Relaxed structures from a DFT study of these cases:
- MoO2Cl2 adsorbed on a full inhibitor layer of butanethiol (bound by BuSH + OH* → C4H9S* + H2O; 3.1 per nm²), less one molecule per cell, on amorphous Ta2O5 with 4.7 OH per nm²
- the reaction [C4H9S]* + MoO2Cl2 → Cl* + [C4H9S]MoO2Cl at a full inhibitor layer of butanethiol (bound by BuSH + OH* → C4H9S* + H2O; 3.1 per nm²), less one molecule per cell, on amorphous Ta2O5 with 4.7 OH per nm²
- the reaction O-H* + MoO2Cl2 → O-MoO2Cl* + HCl at a full inhibitor layer of butanethiol (bound by BuSH + OH* → C4H9S* + H2O; 3.1 per nm²) on amorphous Ta2O5 with 4.7 OH per nm²
- the reaction O-H* + MoO2Cl2 → O-MoO2Cl* + HCl at a full inhibitor layer of butanethiol (bound by BuSH + OH* → C4H9S* + H2O; 3.1 per nm²), less one molecule per cell, on amorphous Ta2O5 with 4.7 OH per nm²
- the reaction [C4H9S]* + MoO2Cl2 → Cl* + [C4H9S]MoO2Cl at a full inhibitor layer of butanethiol (bound by BuSH + OH* → C4H9S* + H2O; 3.1 per nm²) on amorphous Ta2O5 with 4.7 OH per nm²
- MoO2Cl2 adsorbed on a full inhibitor layer of butanethiol (bound by BuSH + OH* → C4H9S* + H2O; 3.1 per nm²) on amorphous Ta2O5 with 4.7 OH per nm²

They can include metastable forms and reference structures, such as a clean host or a free molecule. Learned potentials proposed many of the starting structures, and made any amorphous part.

A slab (C16Cl2H44MoO64S4Ta24), relaxed in r2SCAN+rVV10 with the first 49 atoms held:
155
Lattice="11.1278 0 0 -0.443 11.4116 0 0 0 30" pbc="T T F"
H 3.724 9.519 6
H 2.882 7.387 6.176
O 2.842 9.295 6.318
O 2.924 6.495 6.567
H 0.595 9.244 6.573
H 1.854 0.684 7.546
O 0.745 9.534 7.479
H 6.773 5.905 7.679
O 9.882 7.999 7.74
O 7.698 6.181 7.752
O 4.599 10.291 7.785
O 2.536 0.328 8.125
O 4.84 5.154 8.054
Ta 2.679 9.712 8.248
Ta 3.183 6.081 8.387
O 7.596 0.341 8.471
O 9.711 10.951 8.577
H 5.228 4.593 8.747
O 1.61 5.16 8.701
O 10.525 2.332 8.774
O 10.202 5.142 8.752
Ta 9.133 6.652 8.841
O 3.209 7.957 8.753
Ta 5.841 0.005 9.033
O 1.934 2.64 8.963
Ta 10.502 9.309 9.037
O 4.866 1.625 9.154
Ta 9.224 1.087 9.33
Ta 0.371 3.85 9.551
O 7.918 2.576 9.663
O 1.227 9.525 9.707
Ta 3.028 1.444 9.814
O 8.508 8.423 9.819
O 3.427 10.754 9.916
O -0.254 7.551 10.129
O 3.652 5.793 10.381
O 8.093 5.995 10.474
O 5.946 4.169 10.618
O 5.814 10.594 10.649
Ta 7.89 4.029 10.814
O 9.86 3.814 10.904
O 9.649 0.663 11.041
O 5.704 8.032 10.97
O 10.435 9.963 11.014
O 1.763 1.004 11.234
O 3.557 2.826 11.165
O 1.224 3.877 11.188
Ta 7.494 7.897 11.373
O 2.809 8.551 11.393
Ta 4.325 4.622 11.561
Ta 0.797 8.418 11.575
Ta 4.367 9.509 11.575
Ta 0.203 0 12.224
O -0.052 2.035 12.52
O 1.31 6.816 12.521
O 7.699 9.384 12.485
O 3.757 11.105 12.541
O 7.994 3.508 12.586
Ta 1.949 2.702 12.692
O 1.014 10.006 12.708
O 10.241 8.09 12.756
O 5.339 5.594 12.87
Ta 10.028 3.579 12.977
O 2.919 4.57 12.951
O 9.957 5.427 12.962
O 7.7 6.8 12.982
O 4.827 8.918 13.367
O 3.55 2.177 13.613
O 9.654 11.11 13.662
O 1.538 0.867 13.791
O 0.767 3.917 13.806
Ta 3.36 0.283 14.071
Ta 1.71 5.751 14.109
Ta 9.64 6.973 14.087
Ta 8.19 10.125 14.221
Ta 6.475 5.962 14.321
O 6.646 11.16 14.37
O 3.051 7.025 14.595
O 9.411 3.138 14.736
O 8.594 8.415 14.941
O 0.116 6.573 14.957
O 2.867 9.925 14.958
O 8.314 5.634 15.136
Ta 4.093 8.512 15.084
O 6.216 4.299 15.196
O 5.684 7.236 15.332
O 4.683 0.716 15.42
Ta 7.949 3.715 15.788
H 1.327 2.551 15.965
O 7.26 2.005 16.059
Ta 6.36 0.316 16.156
S 2.401 4.705 16.199
O 5.365 9.697 16.268
H 0.205 3.782 16.535
C 1.217 3.39 16.657
S 8.366 10.87 16.685
H 4.565 5.79 17.123
H 10.261 8.636 17.062
H 5.525 9.345 17.168
H 7.762 8.616 17.263
S 3.29 7.753 17.517
H 0.524 1.007 17.827
C 8.366 9.383 17.752
O 5.969 0.469 17.959
S 8.496 4.249 17.996
C 4.5 6.453 17.985
H 0.315 6.61 18.037
C 9.769 8.867 18.013
Cl 2.096 10.546 18.026
C 1.442 2.939 18.09
H 5.471 6.929 18.141
H 2.465 2.56 18.206
H 10.559 2.262 18.362
H 8.986 6.92 18.449
C 0.441 1.866 18.502
H 8.462 1.885 18.515
H 10.375 9.642 18.492
H 4.935 3.82 18.576
H 7.868 9.676 18.679
H 1.345 3.801 18.76
H 5.698 0.409 18.89
H 6.915 2.661 18.879
C 9.713 7.614 18.882
C 7.996 2.759 18.97
H 3.023 5.328 19.046
C -0.068 6.918 19.014
O 5.359 9.133 19.066
C 4.049 5.673 19.204
Mo 3.692 9.432 19.338
C 4.962 4.479 19.454
H 5.995 4.835 19.543
H 0.678 7.575 19.468
H -0.149 6.025 19.639
C 0.638 1.415 19.942
H 9.325 7.879 19.872
H 1.641 1.011 20.089
H 4.038 6.316 20.087
H 11.052 0.636 20.221
C 8.416 2.914 20.418
Cl 4.394 0.054 20.533
H 9.486 3.139 20.473
H 0.513 2.25 20.637
H 3.564 3.284 20.604
O 3.123 8.432 20.562
H 8.653 0.8 20.723
C 4.566 3.71 20.705
H 5.251 2.885 20.908
H 7.889 3.76 20.871
H 7.053 1.397 21.118
C 8.12 1.633 21.195
H 4.563 4.365 21.579
C 8.52 1.741 22.659
H 9.589 1.945 22.757
H 8.303 0.818 23.197
H 7.98 2.552 23.153

A slab (C16Cl2H44MoO64S4Ta24), relaxed in r2SCAN+rVV10 with the first 49 atoms held:
155
Lattice="11.1278 0 0 -0.443 11.4116 0 0 0 30" pbc="T T F"
H 3.724 9.519 6
H 2.882 7.387 6.176
O 2.842 9.295 6.318
O 2.924 6.495 6.567
H 0.595 9.244 6.573
H 1.854 0.684 7.546
O 0.745 9.534 7.479
H 6.773 5.905 7.679
O 9.882 7.999 7.74
O 7.698 6.181 7.752
O 4.599 10.291 7.785
O 2.536 0.328 8.125
O 4.84 5.154 8.054
Ta 2.679 9.712 8.248
Ta 3.183 6.081 8.387
O 7.596 0.341 8.471
O 9.711 10.951 8.577
H 5.228 4.593 8.747
O 1.61 5.16 8.701
O 10.525 2.332 8.774
O 10.202 5.142 8.752
Ta 9.133 6.652 8.841
O 3.209 7.957 8.753
Ta 5.841 0.005 9.033
O 1.934 2.64 8.963
Ta 10.502 9.309 9.037
O 4.866 1.625 9.154
Ta 9.224 1.087 9.33
Ta 0.371 3.85 9.551
O 7.918 2.576 9.663
O 1.227 9.525 9.707
Ta 3.028 1.444 9.814
O 8.508 8.423 9.819
O 3.427 10.754 9.916
O -0.254 7.551 10.129
O 3.652 5.793 10.381
O 8.093 5.995 10.474
O 5.946 4.169 10.618
O 5.814 10.594 10.649
Ta 7.89 4.029 10.814
O 9.86 3.814 10.904
O 9.649 0.663 11.041
O 5.704 8.032 10.97
O 10.435 9.963 11.014
O 1.763 1.004 11.234
O 3.557 2.826 11.165
O 1.224 3.877 11.188
Ta 7.494 7.897 11.373
O 2.809 8.551 11.393
Ta 4.316 4.61 11.554
Ta 0.803 8.413 11.564
Ta 4.367 9.516 11.562
Ta -0.219 11.387 12.23
O 1.302 6.805 12.498
O 7.636 9.391 12.516
O 3.778 11.171 12.533
O -0.039 2.021 12.581
O 7.993 3.497 12.584
Ta 1.952 2.718 12.706
O 10.203 8.051 12.695
O 1.003 9.97 12.722
O 2.902 4.608 12.934
O 5.357 5.517 12.884
Ta 10.002 3.563 12.994
O 9.945 5.395 13.012
O 7.687 6.796 12.992
O 4.853 8.962 13.296
O 9.676 10.989 13.634
O 3.583 2.28 13.663
O 1.64 0.857 13.779
O 0.779 3.93 13.835
Ta 3.49 0.383 14.09
Ta 1.701 5.788 14.101
Ta 9.621 7.011 14.087
Ta 8.127 10.174 14.226
O 7.43 0.305 14.325
Ta 6.488 5.898 14.321
O 2.984 7.169 14.552
O 9.365 3.104 14.768
O 0.112 6.611 14.938
O 8.643 8.461 14.952
O 3.02 10.065 15.03
Ta 4.132 8.537 15.052
O 6.305 4.239 15.245
O 8.325 5.663 15.154
O 5.64 7.168 15.287
O 4.909 0.806 15.418
O 6.086 9.725 15.523
H 1.435 2.837 15.763
Ta 8.041 3.779 15.912
Ta 6.613 0.447 16.072
S 2.574 4.928 16.209
H 6.386 9.173 16.259
O 7.323 2.131 16.557
S 8.623 11.002 16.61
C 1.66 3.409 16.664
H 1.536 0.71 16.971
H 10.519 8.71 16.967
H 0.7 3.718 17.091
H 3.442 2.351 17.225
H 8.096 8.749 17.331
H 5.008 6.381 17.398
S 3.9 8.52 17.483
C 2.446 2.551 17.637
C 8.701 9.566 17.736
O 5.634 11.106 17.839
C 1.728 1.234 17.918
S 8.868 4.682 17.904
C 10.136 9.098 17.917
H 5.086 10.273 17.859
H 0.722 6.895 18.094
C 4.844 7.108 18.192
H -0.361 9.954 18.178
H 0.736 1.439 18.34
H 3.48 0.068 18.39
H 9.258 2.342 18.447
H 5.813 7.489 18.529
H 2.613 3.094 18.575
H 8.273 9.898 18.681
C 2.527 0.336 18.85
H 9.477 7.258 18.809
C 9.127 3.25 19.035
H 4.932 4.511 18.986
H 3.093 6.172 18.983
C 0.483 7.379 19.045
C 10.234 8.026 18.997
H 1.563 10.817 19.08
O 5.718 1.976 19.158
H 1.264 8.119 19.237
H 0.098 3.625 19.332
C 4.089 6.456 19.335
O 8.014 0.504 19.586
H 8.206 3.15 19.609
H 2.743 0.843 19.794
C 4.826 5.212 19.822
H 0.541 6.622 19.831
Mo 6.364 0.611 19.917
C 10.322 3.493 19.938
H 9.988 8.471 19.967
H 5.844 5.481 20.129
H 3.952 7.168 20.156
H 10.583 1.394 20.343
H 10.184 4.425 20.497
Cl 4.817 10.069 20.476
H 3.079 4.27 20.682
C 10.514 2.329 20.909
C 4.1 4.53 20.972
H 1.527 2.548 21.155
H 4.607 3.613 21.276
H 9.623 2.233 21.539
C 0.627 2.505 21.772
H 4.035 5.186 21.843
Cl 6.403 1.339 22.079
H 0.579 3.431 22.349
H 0.745 1.678 22.474

A slab (C16H44O62S4Ta24), relaxed in r2SCAN+rVV10 with the first 49 atoms held:
150
Lattice="11.1278 0 0 -0.443 11.4116 0 0 0 30" pbc="T T F"
H 3.724 9.519 6
H 2.882 7.387 6.176
O 2.842 9.295 6.318
O 2.924 6.495 6.567
H 0.595 9.244 6.573
H 1.854 0.684 7.546
O 0.745 9.534 7.479
H 6.773 5.905 7.679
O 9.882 7.999 7.74
O 7.698 6.181 7.752
O 4.599 10.291 7.785
O 2.536 0.328 8.125
O 4.84 5.154 8.054
Ta 2.679 9.712 8.248
Ta 3.183 6.081 8.387
O 7.596 0.341 8.471
O 9.711 10.951 8.577
H 5.228 4.593 8.747
O 1.61 5.16 8.701
O 10.525 2.332 8.774
O 10.202 5.142 8.752
Ta 9.133 6.652 8.841
O 3.209 7.957 8.753
Ta 5.841 0.005 9.033
O 1.934 2.64 8.963
Ta 10.502 9.309 9.037
O 4.866 1.625 9.154
Ta 9.224 1.087 9.33
Ta 0.371 3.85 9.551
O 7.918 2.576 9.663
O 1.227 9.525 9.707
Ta 3.028 1.444 9.814
O 8.508 8.423 9.819
O 3.427 10.754 9.916
O -0.254 7.551 10.129
O 3.652 5.793 10.381
O 8.093 5.995 10.474
O 5.946 4.169 10.618
O 5.814 10.594 10.649
Ta 7.89 4.029 10.814
O 9.86 3.814 10.904
O 9.649 0.663 11.041
O 5.704 8.032 10.97
O 10.435 9.963 11.014
O 1.763 1.004 11.234
O 3.557 2.826 11.165
O 1.224 3.877 11.188
Ta 7.494 7.897 11.373
O 2.809 8.551 11.393
Ta 4.314 4.61 11.554
Ta 0.805 8.422 11.564
Ta 4.367 9.514 11.563
Ta -0.222 11.391 12.234
O 1.313 6.813 12.516
O 7.637 9.389 12.51
O 3.786 11.16 12.535
O -0.043 2.024 12.584
O 7.995 3.503 12.588
Ta 1.949 2.718 12.705
O 10.217 8.054 12.706
O 1.008 9.973 12.719
O 2.904 4.611 12.938
O 5.355 5.542 12.868
Ta 10.001 3.568 13.003
O 9.95 5.399 13.018
O 7.699 6.796 12.992
O 4.833 8.937 13.301
O 9.679 10.986 13.63
O 3.58 2.28 13.652
O 1.641 0.86 13.777
O 0.781 3.929 13.841
Ta 3.498 0.384 14.09
Ta 1.697 5.788 14.103
Ta 9.621 7.02 14.094
Ta 8.115 10.18 14.22
O 7.44 0.298 14.302
Ta 6.491 5.904 14.305
O 2.97 7.17 14.606
O 9.37 3.124 14.784
O 0.11 6.606 14.948
O 8.645 8.461 14.961
Ta 4.136 8.536 15.065
O 3.037 10.071 15.054
O 6.29 4.224 15.192
O 8.321 5.664 15.167
O 5.644 7.163 15.28
O 4.917 0.829 15.375
O 6.119 9.725 15.494
H 1.582 2.737 15.733
Ta 8.005 3.781 15.897
Ta 6.605 0.442 16.085
S 2.567 4.899 16.22
H 6.392 9.175 16.242
O 7.301 2.152 16.561
C 1.742 3.32 16.64
S 8.651 11.043 16.591
H 2.012 0.555 16.919
H 10.444 8.664 16.889
H 0.753 3.555 17.047
H 3.59 2.427 17.277
H 4.846 6.237 17.304
H 8.053 8.839 17.404
S 4 8.483 17.528
C 2.559 2.517 17.639
C 8.727 9.631 17.745
O 5.639 11.163 17.76
C 1.971 1.126 17.858
C 10.141 9.079 17.855
S 8.593 4.667 18.002
H 0.655 6.816 17.983
H 5.172 10.319 17.954
H 0.904 1.214 18.096
C 4.86 6.964 18.113
H -0.285 9.893 18.069
H 5.9 7.221 18.332
H 9.648 1.908 18.382
H 2.61 3.054 18.593
H 3.759 0.274 18.731
H 8.366 9.997 18.709
H 9.444 7.267 18.773
H 4.862 4.385 18.901
C 0.461 7.309 18.94
C 10.236 8.007 18.934
C 2.693 0.358 18.956
H 7.368 2.83 18.984
H 3.13 6.163 19.076
H 1.273 8.021 19.106
H 1.855 10.758 19.073
C 8.297 3.339 19.242
C 4.174 6.371 19.329
C 9.452 2.364 19.359
H 10.361 2.904 19.647
H 0.513 6.55 19.725
H 10.224 11.299 19.677
C 4.861 5.075 19.753
H 2.595 0.873 19.915
H 10.04 8.464 19.911
H 8.284 0.687 20.015
H 5.913 5.279 19.985
H 8.142 3.876 20.181
H 4.169 7.088 20.158
C 9.144 1.266 20.374
C 10.335 0.347 20.61
H 3.135 4.201 20.728
C 4.183 4.419 20.948
H 0.056 0.903 21.017
H 4.668 3.479 21.22
H 8.836 1.72 21.323
H 9.649 10.958 21.311
H 4.206 5.075 21.822

A slab (C16H44O62S4Ta24), relaxed in r2SCAN+rVV10 with the first 49 atoms held:
150
Lattice="11.1278 0 0 -0.443 11.4116 0 0 0 30" pbc="T T F"
H 3.724 9.519 6
H 2.882 7.387 6.176
O 2.842 9.295 6.318
O 2.924 6.495 6.567
H 0.595 9.244 6.573
H 1.854 0.684 7.546
O 0.745 9.534 7.479
H 6.773 5.905 7.679
O 9.882 7.999 7.74
O 7.698 6.181 7.752
O 4.599 10.291 7.785
O 2.536 0.328 8.125
O 4.84 5.154 8.054
Ta 2.679 9.712 8.248
Ta 3.183 6.081 8.387
O 7.596 0.341 8.471
O 9.711 10.951 8.577
H 5.228 4.593 8.747
O 1.61 5.16 8.701
O 10.525 2.332 8.774
O 10.202 5.142 8.752
Ta 9.133 6.652 8.841
O 3.209 7.957 8.753
Ta 5.841 0.005 9.033
O 1.934 2.64 8.963
Ta 10.502 9.309 9.037
O 4.866 1.625 9.154
Ta 9.224 1.087 9.33
Ta 0.371 3.85 9.551
O 7.918 2.576 9.663
O 1.227 9.525 9.707
Ta 3.028 1.444 9.814
O 8.508 8.423 9.819
O 3.427 10.754 9.916
O -0.254 7.551 10.129
O 3.652 5.793 10.381
O 8.093 5.995 10.474
O 5.946 4.169 10.618
O 5.814 10.594 10.649
Ta 7.89 4.029 10.814
O 9.86 3.814 10.904
O 9.649 0.663 11.041
O 5.704 8.032 10.97
O 10.435 9.963 11.014
O 1.763 1.004 11.234
O 3.557 2.826 11.165
O 1.224 3.877 11.188
Ta 7.494 7.897 11.373
O 2.809 8.551 11.393
Ta 4.315 4.611 11.556
Ta 0.803 8.422 11.565
Ta 4.366 9.515 11.564
Ta -0.224 11.391 12.237
O 1.313 6.812 12.514
O 7.637 9.39 12.509
O 3.784 11.157 12.535
O -0.04 2.023 12.578
O 7.995 3.508 12.587
Ta 1.951 2.716 12.704
O 10.216 8.054 12.704
O 1.008 9.975 12.72
O 2.905 4.609 12.94
O 5.363 5.522 12.881
Ta 10.006 3.571 12.988
O 9.948 5.401 13.027
O 7.701 6.8 12.998
O 4.834 8.934 13.3
O 3.578 2.277 13.65
O 9.673 10.991 13.629
O 1.636 0.86 13.778
O 0.779 3.93 13.838
Ta 3.493 0.379 14.09
Ta 1.696 5.788 14.105
Ta 9.622 7.028 14.1
Ta 8.108 10.185 14.219
O 7.424 0.297 14.289
Ta 6.496 5.901 14.318
O 2.975 7.161 14.607
O 9.367 3.092 14.763
O 0.114 6.618 14.948
O 8.649 8.472 14.966
O 3.034 10.063 15.049
Ta 4.138 8.533 15.064
O 6.309 4.249 15.244
O 8.331 5.672 15.183
O 5.65 7.167 15.285
O 4.901 0.83 15.376
O 6.121 9.728 15.491
H 1.581 2.734 15.694
Ta 8.052 3.777 15.901
Ta 6.598 0.453 16.077
S 2.549 4.889 16.223
H 6.391 9.181 16.243
O 7.295 2.157 16.538
C 1.719 3.306 16.611
S 8.642 11.069 16.587
H 2.045 0.545 16.788
H 10.508 8.867 16.933
H 0.718 3.535 16.993
H 3.559 2.429 17.291
H 4.826 6.234 17.302
H 8.047 8.86 17.365
S 3.996 8.487 17.525
C 2.513 2.484 17.612
C 1.949 1.073 17.748
C 8.687 9.662 17.746
O 5.635 11.172 17.753
H 0.869 1.123 17.933
H 0.72 6.951 17.914
C 10.104 9.137 17.914
H 5.172 10.326 17.945
H 9.611 2.147 18.047
S 8.904 4.48 17.976
C 4.831 6.956 18.115
H -0.382 9.933 18.306
H 5.868 7.203 18.359
H 9.415 7.185 18.468
H 2.514 2.981 18.59
H 3.72 0.243 18.668
H 8.271 10.017 18.691
C 2.642 0.272 18.84
C 9.259 2.861 18.794
H 4.71 4.362 18.849
C 10.138 7.922 18.833
C 0.389 7.282 18.902
H 1.844 10.652 18.877
H 3.059 6.208 19.041
H 8.313 2.49 19.194
C 4.107 6.366 19.311
H 1.136 7.986 19.279
H 0.102 3.423 19.44
H 0.387 6.409 19.561
C 4.726 5.031 19.717
H 2.475 0.727 19.82
H 9.802 8.212 19.835
H 10.901 0.988 19.935
C 10.298 3.055 19.884
H 5.78 5.173 19.98
H 4.122 7.067 20.154
C 10.565 1.756 20.64
H 9.96 3.827 20.584
H 2.921 4.264 20.633
C 3.98 4.386 20.878
H 9.628 1.389 21.072
H 4.383 3.401 21.12
H 1.422 2.3 21.324
C 0.477 1.94 21.737
H 4.037 5.005 21.777
H 0.676 1.003 22.26
H 0.141 2.672 22.475

A slab (C16Cl2H44MoO64S4Ta24), relaxed in r2SCAN+rVV10 with the first 49 atoms held:
155
Lattice="11.1278 0 0 -0.443 11.4116 0 0 0 30" pbc="T T F"
H 3.724 9.519 6
H 2.882 7.387 6.176
O 2.842 9.295 6.318
O 2.924 6.495 6.567
H 0.595 9.244 6.573
H 1.854 0.684 7.546
O 0.745 9.534 7.479
H 6.773 5.905 7.679
O 9.882 7.999 7.74
O 7.698 6.181 7.752
O 4.599 10.291 7.785
O 2.536 0.328 8.125
O 4.84 5.154 8.054
Ta 2.679 9.712 8.248
Ta 3.183 6.081 8.387
O 7.596 0.341 8.471
O 9.711 10.951 8.577
H 5.228 4.593 8.747
O 1.61 5.16 8.701
O 10.525 2.332 8.774
O 10.202 5.142 8.752
Ta 9.133 6.652 8.841
O 3.209 7.957 8.753
Ta 5.841 0.005 9.033
O 1.934 2.64 8.963
Ta 10.502 9.309 9.037
O 4.866 1.625 9.154
Ta 9.224 1.087 9.33
Ta 0.371 3.85 9.551
O 7.918 2.576 9.663
O 1.227 9.525 9.707
Ta 3.028 1.444 9.814
O 8.508 8.423 9.819
O 3.427 10.754 9.916
O -0.254 7.551 10.129
O 3.652 5.793 10.381
O 8.093 5.995 10.474
O 5.946 4.169 10.618
O 5.814 10.594 10.649
Ta 7.89 4.029 10.814
O 9.86 3.814 10.904
O 9.649 0.663 11.041
O 5.704 8.032 10.97
O 10.435 9.963 11.014
O 1.763 1.004 11.234
O 3.557 2.826 11.165
O 1.224 3.877 11.188
Ta 7.494 7.897 11.373
O 2.809 8.551 11.393
Ta 4.319 4.614 11.557
Ta 0.808 8.414 11.561
Ta 4.376 9.507 11.611
Ta -0.207 11.404 12.202
O -0.052 2.034 12.54
O 1.273 6.787 12.469
O 7.68 9.399 12.489
O 3.744 11.161 12.545
O 7.999 3.498 12.584
Ta 1.946 2.718 12.7
O 10.214 8.085 12.721
O 1.01 9.986 12.714
O 2.906 4.591 12.937
O 5.353 5.529 12.889
Ta 10.02 3.579 12.971
O 9.933 5.42 12.994
O 7.685 6.81 12.998
O 4.84 8.977 13.359
O 3.545 2.241 13.667
O 9.709 11.07 13.658
O 1.577 0.866 13.756
O 0.763 3.93 13.812
Ta 3.405 0.338 14.09
Ta 1.71 5.794 14.088
Ta 9.631 7.008 14.084
Ta 8.21 10.165 14.191
O 7.273 0.049 14.297
Ta 6.476 5.938 14.33
O 2.999 7.121 14.496
O 9.39 3.122 14.754
O 0.116 6.622 14.937
O 8.616 8.459 14.943
O 2.91 10.021 15.043
O 8.322 5.678 15.179
Ta 4.063 8.531 15.151
O 6.292 4.275 15.254
O 5.626 7.191 15.299
O 4.789 0.795 15.426
H 1.082 2.985 15.769
Ta 8.034 3.775 15.862
O 5.71 9.739 15.915
Ta 6.49 0.396 16.048
H 1.689 0.709 16.168
S 2.51 4.882 16.2
O 7.308 2.09 16.316
S 8.511 10.961 16.622
C 1.525 3.414 16.668
H 5.809 9.348 16.796
H 3.364 2.333 16.985
H 10.391 8.708 17.015
C 1.71 0.976 17.236
H 7.893 8.721 17.235
H 0.699 3.769 17.291
C 2.349 2.354 17.392
H 0.648 1.02 17.505
H 4.809 6.036 17.525
S 3.634 8.147 17.501
C 8.507 9.494 17.702
H 9.865 2.181 17.816
H 1.556 10.311 17.806
H 3.028 11.269 17.8
O 6.075 0.109 17.938
S 8.757 4.338 18.045
C 9.904 8.966 17.961
C 1.961 11.299 18.032
H 0.46 6.738 18.084
H 5.823 7.369 18.13
C 4.831 6.913 18.174
H 9.126 7.027 18.429
H 10.513 9.747 18.427
H 2.451 2.604 18.454
H 8.048 9.793 18.645
C 9.408 2.712 18.653
H 6.798 3.7 18.856
C 9.832 7.741 18.864
H 8.553 2.129 18.999
C 0.057 7.075 19.044
H 2.303 0.06 19.106
H 3.414 4.737 19.175
H 2.409 6.162 19.197
Cl 5.758 3.098 19.393
H 0.153 3.489 19.383
H 0.782 7.769 19.477
H 0.036 0.929 19.571
C 4.475 6.546 19.605
C 3.235 5.671 19.715
H -0.012 6.208 19.706
Mo 5.751 11.138 19.74
C 10.414 2.94 19.769
H 9.415 8.031 19.834
O 5.913 9.464 19.874
H 5.335 6.017 20.033
H 4.351 7.459 20.195
O 7.629 0.375 20.351
C 10.862 1.61 20.374
H 9.968 3.569 20.547
H 10.009 1.138 20.868
H 1.766 2.207 20.859
Cl 4.446 0.338 21.046
H 1.952 4.765 21.217
C 2.853 5.379 21.157
C 0.887 1.785 21.353
H 3.653 4.844 21.677
H 2.66 6.304 21.708
H 1.18 0.83 21.793
H 0.613 2.458 22.169

A slab (C16ClH43MoO64S4Ta24), relaxed in r2SCAN+rVV10 with the first 49 atoms held:
153
Lattice="11.1278 0 0 -0.443 11.4116 0 0 0 30" pbc="T T F"
H 3.724 9.519 6
H 2.882 7.387 6.176
O 2.842 9.295 6.318
O 2.924 6.495 6.567
H 0.595 9.244 6.573
H 1.854 0.684 7.546
O 0.745 9.534 7.479
H 6.773 5.905 7.679
O 9.882 7.999 7.74
O 7.698 6.181 7.752
O 4.599 10.291 7.785
O 2.536 0.328 8.125
O 4.84 5.154 8.054
Ta 2.679 9.712 8.248
Ta 3.183 6.081 8.387
O 7.596 0.341 8.471
O 9.711 10.951 8.577
H 5.228 4.593 8.747
O 1.61 5.16 8.701
O 10.525 2.332 8.774
O 10.202 5.142 8.752
Ta 9.133 6.652 8.841
O 3.209 7.957 8.753
Ta 5.841 0.005 9.033
O 1.934 2.64 8.963
Ta 10.502 9.309 9.037
O 4.866 1.625 9.154
Ta 9.224 1.087 9.33
Ta 0.371 3.85 9.551
O 7.918 2.576 9.663
O 1.227 9.525 9.707
Ta 3.028 1.444 9.814
O 8.508 8.423 9.819
O 3.427 10.754 9.916
O -0.254 7.551 10.129
O 3.652 5.793 10.381
O 8.093 5.995 10.474
O 5.946 4.169 10.618
O 5.814 10.594 10.649
Ta 7.89 4.029 10.814
O 9.86 3.814 10.904
O 9.649 0.663 11.041
O 5.704 8.032 10.97
O 10.435 9.963 11.014
O 1.763 1.004 11.234
O 3.557 2.826 11.165
O 1.224 3.877 11.188
Ta 7.494 7.897 11.373
O 2.809 8.551 11.393
Ta 4.318 4.613 11.556
Ta 0.807 8.412 11.562
Ta 4.374 9.507 11.599
Ta -0.206 11.403 12.203
O -0.052 2.031 12.55
O 1.28 6.791 12.474
O 7.669 9.398 12.498
O 3.746 11.163 12.535
O 7.993 3.499 12.584
Ta 1.942 2.724 12.703
O 10.214 8.081 12.719
O 1.016 9.988 12.712
O 2.906 4.595 12.939
O 5.354 5.531 12.882
Ta 10.011 3.574 12.984
O 9.931 5.414 13.001
O 7.689 6.808 12.994
O 4.834 8.975 13.345
O 3.548 2.246 13.662
O 9.716 11.04 13.657
O 1.582 0.866 13.774
O 0.764 3.935 13.815
Ta 3.413 0.344 14.081
Ta 1.711 5.797 14.095
Ta 9.63 7.009 14.085
Ta 8.203 10.167 14.195
O 7.335 0.141 14.269
Ta 6.477 5.93 14.324
O 2.986 7.139 14.526
O 9.379 3.115 14.757
O 0.116 6.621 14.937
O 8.625 8.462 14.949
Ta 4.081 8.541 15.138
O 2.935 10.042 15.061
O 8.325 5.677 15.174
O 6.287 4.28 15.256
O 5.628 7.191 15.283
O 4.811 0.806 15.402
H 1.207 2.9 15.732
O 5.812 9.745 15.777
Ta 8.033 3.787 15.881
Ta 6.521 0.418 16.003
S 2.509 4.882 16.207
O 7.293 2.112 16.375
H 1.549 0.654 16.501
C 1.557 3.382 16.643
H 5.97 9.332 16.638
S 8.524 10.976 16.62
H 3.374 2.298 17.01
H 10.406 8.753 17.067
H 0.667 3.709 17.19
H 7.937 8.724 17.243
C 1.705 1.031 17.523
C 2.38 2.399 17.461
H 4.884 6.08 17.481
S 3.774 8.227 17.517
C 8.51 9.521 17.723
O 6.073 0.018 17.878
H 0.695 1.137 17.936
H 3.058 11.299 17.901
S 8.793 4.441 18
H 5.972 7.369 18.026
C 9.921 9.037 18.008
H 9.358 2.069 18.138
H 0.504 6.831 18.139
C 4.966 6.955 18.128
C 2.504 0.021 18.33
H 1.594 10.446 18.338
H 10.511 9.856 18.431
H 2.54 2.784 18.474
H 9.187 7.109 18.596
H 8.014 9.83 18.646
C 9.145 2.848 18.872
C 9.904 7.85 18.963
C 0.144 7.2 19.104
H 3.615 4.768 19.202
H 2.599 6.185 19.215
H 0.075 3.329 19.27
H 2.617 0.344 19.368
H 8.233 2.578 19.405
H 0.885 7.911 19.479
C 4.675 6.589 19.575
Mo 5.979 0.218 19.701
C 3.439 5.712 19.729
C 10.311 3.026 19.83
H 0.114 6.354 19.795
H 10.72 0.912 19.891
H 9.534 8.178 19.941
H 5.552 6.052 19.962
Cl 5.207 2.288 20.232
H 4.576 7.501 20.174
O 7.536 0.042 20.337
O 4.58 10.427 20.391
H 10.095 3.839 20.531
C 10.599 1.739 20.599
H 1.591 2.116 20.856
H 9.732 1.48 21.215
C 3.079 5.444 21.182
H 2.205 4.795 21.262
C 0.717 1.867 21.464
H 3.902 4.959 21.713
H 2.851 6.376 21.706
H 0.933 0.937 21.992
H 0.599 2.656 22.209
